Relaxed crystal structures

ZrRhSb (Pnma), relaxed in r2SCAN:
{"group": "Pnma", "cell": {"a": 6.979, "b": 4.206, "c": 7.812}, "sites": [["Zr", "4c", 0.0221, 0.25, 0.1986], ["Rh", "4c", 0.1332, 0.25, 0.5659], ["Sb", "4c", 0.2535, 0.25, 0.8882]]}

RhSbTe (P21/c), relaxed in r2SCAN:
{"group": "P2_1/c", "cell": {"a": 6.696, "b": 6.451, "c": 6.672, "beta": 105.35}, "sites": [["Rh", "4e", 0.2532, 0.0043, 0.2493], ["Sb", "4e", 0.3641, 0.3667, 0.1375], ["Te", "4e", 0.1462, 0.6316, 0.3538]]}
